Relaxed structures from a DFT study of these cases:
- bis(cyclopentadienyl)cobalt adsorbed on a full inhibitor layer of acetic acid (bound by AcOH → C2H3O2* + ½ H2; 6.7 per nm²) on bare Cu(111)
- bis(cyclopentadienyl)cobalt adsorbed on a full inhibitor layer of acetic acid (bound by AcOH → C2H3O2* + ½ H2; 6.7 per nm²), less one molecule per cell, on bare Cu(111)
- the reaction CoCp2 → C10H9Co* + H* (by C-H scission; CoCp2 = bis(cyclopentadienyl)cobalt) at a full inhibitor layer of acetic acid (bound by AcOH → C2H3O2* + ½ H2; 6.7 per nm²), less one molecule per cell, on bare Cu(111)

They can include metastable forms and reference structures, such as a clean host or a free molecule. Learned potentials proposed many of the starting structures, and made any amorphous part.

A slab (C28CoCu108H37O18), relaxed in r2SCAN+rVV10 with the first 54 atoms held:
192
Lattice="13.0813 0 0 -6.5407 11.3288 0 0 0 27.5" pbc="T T F"
Cu 2.907 0 6
Cu 7.267 0 6
Cu 11.628 0 6
Cu 0.727 1.259 6
Cu 5.087 1.259 6
Cu 9.448 1.259 6
Cu -1.454 2.518 6
Cu 2.907 2.518 6
Cu 7.267 2.518 6
Cu 0.727 3.776 6
Cu 5.087 3.776 6
Cu 9.448 3.776 6
Cu -1.454 5.035 6
Cu 2.907 5.035 6
Cu 7.267 5.035 6
Cu -3.634 6.294 6
Cu 0.727 6.294 6
Cu 5.087 6.294 6
Cu -1.454 7.553 6
Cu 2.907 7.553 6
Cu 7.267 7.553 6
Cu -3.634 8.811 6
Cu 0.727 8.811 6
Cu 5.087 8.811 6
Cu -5.814 10.07 6
Cu -1.453 10.07 6
Cu 2.907 10.07 6
Cu 1.454 0 8.055
Cu 5.814 0 8.055
Cu 10.174 0 8.055
Cu -0.727 1.259 8.055
Cu 3.634 1.259 8.055
Cu 7.994 1.259 8.055
Cu 1.454 2.518 8.055
Cu 5.814 2.518 8.055
Cu 10.174 2.518 8.055
Cu -0.727 3.776 8.055
Cu 3.634 3.776 8.055
Cu 7.994 3.776 8.055
Cu -2.907 5.035 8.055
Cu 1.454 5.035 8.055
Cu 5.814 5.035 8.055
Cu -0.727 6.294 8.055
Cu 3.634 6.294 8.055
Cu 7.994 6.294 8.055
Cu -2.907 7.553 8.055
Cu 1.454 7.553 8.055
Cu 5.814 7.553 8.055
Cu -5.087 8.811 8.055
Cu -0.727 8.811 8.055
Cu 3.634 8.811 8.055
Cu -2.907 10.07 8.055
Cu 1.454 10.07 8.055
Cu 5.814 10.07 8.055
Cu 0 7.529 10.045
Cu 2.178 1.245 10.115
Cu 6.499 1.237 10.056
Cu 10.907 1.267 10.134
Cu -0.013 2.519 10.145
Cu 8.731 2.511 10.066
Cu 6.524 3.75 10.064
Cu -0.015 5.012 10.12
Cu 4.365 5.027 10.105
Cu 8.711 5.007 10.099
Cu -2.202 6.252 10.099
Cu 2.181 6.273 10.119
Cu 6.541 6.29 10.092
Cu 4.346 7.546 10.143
Cu -4.367 7.561 10.086
Cu -2.2 8.812 10.093
Cu 2.187 8.789 10.093
Cu 6.527 8.794 10.139
Cu -0.023 10.04 10.051
Cu 4.342 10.063 10.122
Cu -2.213 11.32 10.147
Cu 2.185 11.313 10.068
Cu 6.531 11.291 10.113
Cu 4.342 2.502 10.165
Cu 2.158 3.747 10.153
Cu 10.9 3.739 10.202
Cu -4.376 10.06 10.17
Cu 7.251 2.448 12.004
Cu -1.465 7.528 12.008
Cu 0.721 8.81 12.036
Cu 0.702 11.288 11.992
Cu 0.718 1.226 12.07
Cu 9.431 1.252 12.086
Cu 5.103 3.743 12.135
Cu 2.937 5.021 12.097
Cu 7.225 4.965 12.066
Cu 0.721 6.282 12.074
Cu 9.395 6.262 12.086
Cu 5.117 6.354 12.129
Cu 7.3 7.532 12.127
Cu -1.43 10.052 12.12
Cu 2.852 10.084 12.144
Cu 11.603 0.026 12.152
Cu 5.11 1.227 12.21
Cu 2.885 2.478 12.2
Cu 9.401 3.773 12.171
Cu 2.876 7.549 12.188
Cu -3.58 8.796 12.166
Cu 5.048 8.871 12.156
Cu 7.246 10.053 12.219
Cu -3.658 11.305 12.219
Cu 0.72 3.8 12.284
Cu -1.54 5.035 12.259
Cu 11.575 2.413 12.474
H -0.813 3.755 13.006
O -0.215 7.269 13.643
O 8.271 1.639 13.758
O 6.042 4.165 13.908
O 8.395 6.718 13.907
O 3.176 5.004 14.02
O -0.849 10.074 14.01
O 5.516 6.332 14.079
O -3.234 8.406 14.119
O 5.047 9.075 14.125
O 7.232 9.539 14.149
O 2.31 9.95 14.071
O 2.87 0.065 14.208
O 5.555 0.977 14.187
C 11.721 1.421 14.212
O 2.989 2.304 14.173
O 9.016 3.705 14.17
O 2.577 7.722 14.156
O 1.034 4.459 14.309
O -1.672 5.727 14.32
C 8.438 2.655 14.522
H 0.778 1.956 14.565
C 5.758 5.214 14.578
C -0.865 6.641 14.56
C -3.933 7.486 14.598
C 2.17 4.795 14.737
C 2.468 8.853 14.685
C 6.169 9.133 14.691
C -0.811 11.154 14.662
C 2.996 1.186 14.758
H 9.81 0.479 14.924
C -0.073 1.36 14.864
C 10.864 0.646 15.078
H 6.765 2.419 15.723
C 7.839 2.516 15.885
H -0.343 4.48 15.886
C -0.562 7.115 15.947
C -0.111 0.477 15.984
H 10.109 4.187 15.961
H 6.486 7.552 15.994
H -0.758 8.188 15.969
C 11.622 0.05 16.13
C 5.773 5.086 16.076
H 0.504 6.966 16.115
C -3.84 7.204 16.072
C 6.264 8.611 16.098
C -0.51 11.004 16.134
C 2.39 4.975 16.219
H -3.146 6.374 16.189
C 2.506 8.917 16.194
H 0.524 10.672 16.225
C 3.136 1.244 16.26
H 8.191 1.593 16.345
Co 11.762 2.006 16.328
H 5.399 4.108 16.374
H 6.807 5.171 16.418
H 2.935 5.904 16.375
H 4.044 1.797 16.502
H 8.052 3.372 16.516
H 5.182 5.875 16.534
H 8.285 6.887 16.475
H 2.782 9.915 16.528
H 0.712 0.218 16.631
H 3.017 4.154 16.571
H -3.464 8.072 16.611
H 3.207 8.177 16.576
H 1.52 8.686 16.596
H 5.314 8.695 16.617
H -1.153 10.231 16.556
H 3.172 0.25 16.7
H 5.903 0.603 16.681
H 2.295 1.806 16.671
C 10.793 3.764 16.682
C -0.881 3.948 16.652
H -1.132 6.598 16.712
H 7.066 9.092 16.653
H 1.464 4.99 16.786
H 4.701 10.75 16.918
C 10.498 2.816 17.71
C -0.305 3.129 17.668
H 0.749 3.012 17.868
H 9.527 2.431 17.969
C -1.358 2.43 18.324
H 11.836 1.694 19.105

A slab (C28CoCu108H37O18, net moment 1.4 μB), relaxed in r2SCAN+rVV10 with the first 54 atoms held:
192
Lattice="13.0813 0 0 -6.5407 11.3288 0 0 0 27.5" pbc="T T F"
Cu 2.907 0 6
Cu 7.267 0 6
Cu 11.628 0 6
Cu 0.727 1.259 6
Cu 5.087 1.259 6
Cu 9.448 1.259 6
Cu -1.454 2.518 6
Cu 2.907 2.518 6
Cu 7.267 2.518 6
Cu 0.727 3.776 6
Cu 5.087 3.776 6
Cu 9.448 3.776 6
Cu -1.454 5.035 6
Cu 2.907 5.035 6
Cu 7.267 5.035 6
Cu -3.634 6.294 6
Cu 0.727 6.294 6
Cu 5.087 6.294 6
Cu -1.454 7.553 6
Cu 2.907 7.553 6
Cu 7.267 7.553 6
Cu -3.634 8.811 6
Cu 0.727 8.811 6
Cu 5.087 8.811 6
Cu -5.814 10.07 6
Cu -1.453 10.07 6
Cu 2.907 10.07 6
Cu 1.454 0 8.055
Cu 5.814 0 8.055
Cu 10.174 0 8.055
Cu -0.727 1.259 8.055
Cu 3.634 1.259 8.055
Cu 7.994 1.259 8.055
Cu 1.454 2.518 8.055
Cu 5.814 2.518 8.055
Cu 10.174 2.518 8.055
Cu -0.727 3.776 8.055
Cu 3.634 3.776 8.055
Cu 7.994 3.776 8.055
Cu -2.907 5.035 8.055
Cu 1.454 5.035 8.055
Cu 5.814 5.035 8.055
Cu -0.727 6.294 8.055
Cu 3.634 6.294 8.055
Cu 7.994 6.294 8.055
Cu -2.907 7.553 8.055
Cu 1.454 7.553 8.055
Cu 5.814 7.553 8.055
Cu -5.087 8.811 8.055
Cu -0.727 8.811 8.055
Cu 3.634 8.811 8.055
Cu -2.907 10.07 8.055
Cu 1.454 10.07 8.055
Cu 5.814 10.07 8.055
Cu -0.004 5.013 10.044
Cu 4.307 0 10.134
Cu 6.493 1.245 10.117
Cu 10.902 1.245 10.067
Cu 2.152 1.258 10.136
Cu -0.005 2.452 10.063
Cu 8.683 2.509 10.064
Cu 2.195 3.75 10.059
Cu 10.907 3.762 10.087
Cu 4.367 5.015 10.124
Cu 8.699 5.041 10.114
Cu -2.183 6.293 10.099
Cu 2.172 6.28 10.094
Cu -0.005 7.533 10.08
Cu 4.364 7.512 10.131
Cu -2.204 8.812 10.118
Cu 2.194 8.804 10.087
Cu -0.016 10.035 10.074
Cu 4.36 10.047 10.104
Cu -6.522 11.297 10.149
Cu 2.152 11.306 10.082
Cu 4.341 2.506 10.178
Cu 6.523 3.766 10.164
Cu 6.556 6.268 10.179
Cu -4.355 7.557 10.151
Cu 6.552 8.772 10.159
Cu -4.397 10.063 10.154
Cu 9.447 1.258 12.037
Cu 0.708 3.702 11.95
Cu 9.486 3.735 12.049
Cu 11.591 0.022 12.072
Cu 7.285 2.425 12.134
Cu -1.445 2.52 12.103
Cu -1.431 4.991 12.098
Cu 2.869 5.019 12.076
Cu 0.677 6.211 12.083
Cu -3.547 6.252 12.126
Cu 2.879 7.526 12.117
Cu -1.435 7.606 12.112
Cu 0.756 8.742 12.073
Cu 5.042 8.791 12.107
Cu -1.439 10.091 12.095
Cu 2.884 10.11 12.135
Cu 0.724 11.286 12.072
Cu 2.773 0.059 12.163
Cu 4.988 1.256 12.222
Cu 2.819 2.53 12.187
Cu 5.074 3.735 12.215
Cu 5.107 6.251 12.18
Cu 7.352 7.461 12.23
Cu -3.618 8.882 12.199
Cu 7.188 10.014 12.233
Cu 7.338 4.917 12.266
H 0.279 1.058 13.554
O -0.218 10.528 13.759
O -0.297 5.668 13.9
O 1.955 7.952 13.903
C -0.63 1.411 14.037
O 2.494 5.072 14.001
O 4.995 8.721 14.044
O 7.544 2.195 14.088
O 5.146 6.069 14.124
O -3.349 6.236 14.079
O -1.013 7.774 14.082
O -3.306 9.352 14.145
O 2.597 10.082 14.135
O 2.437 0.114 14.203
O 2.09 2.875 14.153
O 4.984 3.833 14.199
O 7.728 7.227 14.18
O 5.066 0.976 14.253
C -1.004 2.784 14.295
H -0.358 3.646 14.292
O 7.703 4.416 14.255
O 6.919 9.826 14.254
C 11.335 0.593 14.442
H 4.712 10.851 14.409
C 5.834 0.058 14.584
C -0.685 6.681 14.58
C 2.299 8.959 14.601
C 2.219 4.049 14.653
C 5.061 4.974 14.729
C 8.746 6.713 14.706
C 6 9.094 14.706
C 7.643 3.263 14.75
C -3.653 10.381 14.758
C 10.307 1.441 14.932
C 10.772 2.778 14.891
H 9.338 1.085 15.233
H 10.24 3.674 15.182
Cu 1.249 1.336 15.366
C -0.28 11.206 16.012
H 7.342 0.022 16.053
C 1.957 4.219 16.116
C -0.714 6.519 16.074
H 5.746 7.595 16.146
C 6.005 8.651 16.14
C 2.333 8.758 16.091
Co 11.996 1.612 16.177
C 5.063 5.053 16.238
C 8.83 6.684 16.21
C 7.691 3.122 16.254
H 0.888 4.076 16.266
H -1.168 5.56 16.33
H 2.939 7.877 16.306
H -0.484 10.181 16.322
C -3.508 10.4 16.256
H 2.236 5.218 16.438
H 0.312 6.51 16.445
H 8.406 2.354 16.547
H 9.49 5.884 16.54
H -1.264 7.334 16.539
H -3.832 7.634 16.547
H 1.321 8.57 16.452
H 3.372 0.054 16.586
H 6.706 2.797 16.591
H 6.064 5.335 16.562
H 4.378 5.833 16.567
H 6.975 8.798 16.606
H -2.806 9.634 16.58
H 2.743 9.632 16.594
H 5.765 0.585 16.672
H 2.487 3.468 16.701
H 4.798 4.101 16.691
H 7.945 4.063 16.735
H 7.843 6.573 16.652
H 5.235 9.197 16.689
H -4.482 10.2 16.705
C 0.562 1.504 17.518
H 1.651 1.536 17.515
H 6.668 10.64 17.469
C 12.854 0.309 17.646
C -0.31 2.598 17.874
H -0.036 3.638 17.945
C 11.545 0.66 18.046
C 11.495 2.073 18.19
H 4.18 11.305 18.184
H 10.63 2.655 18.471

A slab (C28CoCu108H37O18, net moment 1 μB), relaxed in r2SCAN+rVV10 with the first 54 atoms held:
192
Lattice="13.0813 0 0 -6.5407 11.3288 0 0 0 27.5" pbc="T T F"
Cu 2.907 0 6
Cu 7.267 0 6
Cu 11.628 0 6
Cu 0.727 1.259 6
Cu 5.087 1.259 6
Cu 9.448 1.259 6
Cu -1.454 2.518 6
Cu 2.907 2.518 6
Cu 7.267 2.518 6
Cu 0.727 3.776 6
Cu 5.087 3.776 6
Cu 9.448 3.776 6
Cu -1.454 5.035 6
Cu 2.907 5.035 6
Cu 7.267 5.035 6
Cu -3.634 6.294 6
Cu 0.727 6.294 6
Cu 5.087 6.294 6
Cu -1.454 7.553 6
Cu 2.907 7.553 6
Cu 7.267 7.553 6
Cu -3.634 8.811 6
Cu 0.727 8.811 6
Cu 5.087 8.811 6
Cu -5.814 10.07 6
Cu -1.453 10.07 6
Cu 2.907 10.07 6
Cu 1.454 0 8.055
Cu 5.814 0 8.055
Cu 10.174 0 8.055
Cu -0.727 1.259 8.055
Cu 3.634 1.259 8.055
Cu 7.994 1.259 8.055
Cu 1.454 2.518 8.055
Cu 5.814 2.518 8.055
Cu 10.174 2.518 8.055
Cu -0.727 3.776 8.055
Cu 3.634 3.776 8.055
Cu 7.994 3.776 8.055
Cu -2.907 5.035 8.055
Cu 1.454 5.035 8.055
Cu 5.814 5.035 8.055
Cu -0.727 6.294 8.055
Cu 3.634 6.294 8.055
Cu 7.994 6.294 8.055
Cu -2.907 7.553 8.055
Cu 1.454 7.553 8.055
Cu 5.814 7.553 8.055
Cu -5.087 8.811 8.055
Cu -0.727 8.811 8.055
Cu 3.634 8.811 8.055
Cu -2.907 10.07 8.055
Cu 1.454 10.07 8.055
Cu 5.814 10.07 8.055
Cu 8.72 2.486 10.042
Cu 8.721 -0.001 10.087
Cu 6.491 1.238 10.053
Cu 10.908 1.236 10.144
Cu 4.322 2.482 10.148
Cu -2.149 3.761 10.088
Cu 6.521 3.787 10.084
Cu 0.012 5.014 10.138
Cu 4.339 5.028 10.109
Cu 8.691 5.012 10.094
Cu -2.2 6.266 10.069
Cu 6.54 6.263 10.12
Cu 0.013 7.529 10.082
Cu 4.342 7.523 10.097
Cu -4.358 7.561 10.08
Cu -2.201 8.817 10.1
Cu 2.186 8.782 10.084
Cu 6.544 8.786 10.093
Cu -0.022 10.05 10.063
Cu 4.334 10.065 10.081
Cu -2.215 11.32 10.143
Cu 6.537 11.309 10.149
Cu 2.156 1.255 10.167
Cu 0.003 2.495 10.183
Cu 2.185 3.771 10.169
Cu 2.17 6.269 10.182
Cu -4.378 10.057 10.157
Cu 7.238 0.029 12.021
Cu 7.224 2.491 11.985
Cu 9.446 3.738 12.005
Cu -1.448 7.541 12.019
Cu 5.054 8.789 12.027
Cu 5.079 3.755 12.086
Cu -1.478 5.047 12.115
Cu 5.137 6.302 12.127
Cu 9.438 6.256 12.051
Cu 7.285 7.515 12.097
Cu 0.709 8.82 12.063
Cu -1.426 10.04 12.128
Cu 2.847 10.087 12.102
Cu 0.662 1.203 12.247
Cu 5.102 1.25 12.207
Cu 9.402 1.248 12.175
Cu 2.91 2.51 12.24
Cu 11.585 2.486 12.211
Cu 0.713 3.771 12.185
Cu 2.963 5.065 12.24
Cu 0.717 6.326 12.204
Cu 2.919 7.578 12.181
Cu -3.572 8.779 12.195
Cu 7.254 9.972 12.18
Cu -3.66 11.304 12.175
Cu 5.04 11.275 12.168
Cu 7.247 4.915 12.265
O 8.309 6.651 13.723
H 9.358 3.805 13.822
O 1.677 9.789 13.831
C 9.81 2.789 13.879
O 4.816 10.262 13.924
O -1.685 5.566 14.023
O 5.482 0.958 14.141
O 0.869 3.835 14.131
O 5.265 6.512 14.084
O 0.255 6.688 14.13
O 6.853 9.358 14.115
O -1.191 10.046 14.07
O -3.845 11.196 14.111
O 0.676 0.841 14.218
H 7.882 1.659 14.17
O 2.791 2.676 14.215
O 3.424 5.242 14.175
O 2.848 7.928 14.186
O -3.465 8.39 14.208
C 8.963 1.676 14.27
O 6.955 4.14 14.278
C 11.033 2.681 14.619
H -1.234 3.387 14.611
C -4.194 7.446 14.558
C 2.094 8.839 14.581
C 5.733 9.68 14.585
C 1.678 0.265 14.731
C 1.839 3.303 14.743
C 4.367 5.882 14.706
C -0.766 6.17 14.653
C -1.167 11.145 14.68
C 9.634 0.984 15.307
C 7.31 3.741 15.412
C 10.917 1.582 15.49
H 9.317 0.044 15.726
H 5.354 2.913 15.746
O 8.501 3.872 15.863
H 11.747 1.146 16.025
C 8.633 7.147 16.001
H 4.632 8.571 15.987
C 1.606 8.836 16.002
H 0.518 8.89 15.976
C 5.403 9.341 16.01
C -0.951 6.299 16.141
H 7.552 7.098 16.145
C 1.678 0.015 16.217
C 1.797 3.43 16.244
C 4.406 5.908 16.212
H 9.024 6.151 16.221
C -1.238 11.092 16.184
C 6.279 3.083 16.293
H -1.515 7.217 16.331
H -4.614 10.296 16.388
H 1.683 4.483 16.501
H -1.53 5.454 16.515
H 1.92 7.931 16.516
H 1.974 9.712 16.54
H -1.708 10.162 16.5
H 4.983 10.217 16.506
H 4.754 0.622 16.563
H 0.918 2.897 16.613
H 4.136 4.933 16.61
H 5.387 6.21 16.575
H 0.009 6.371 16.646
H 3.659 6.625 16.557
H -4.002 7.899 16.649
H 6.272 8.976 16.55
H -0.223 11.134 16.589
H 0.717 0.256 16.668
H 2.456 0.621 16.681
H 6.676 2.135 16.657
H 2.696 3.025 16.705
Co 9.605 2.582 16.869
H 6.102 3.717 17.165
H 10.677 0.432 18.298
H -1.029 2.749 18.266
C 10.252 1.418 18.423
C 10.988 2.65 18.419
C 8.874 1.711 18.642
C 10.066 3.703 18.579
H 10.287 4.759 18.582
H 8.068 0.997 18.707
C 8.76 3.118 18.691
H 7.838 3.673 18.764
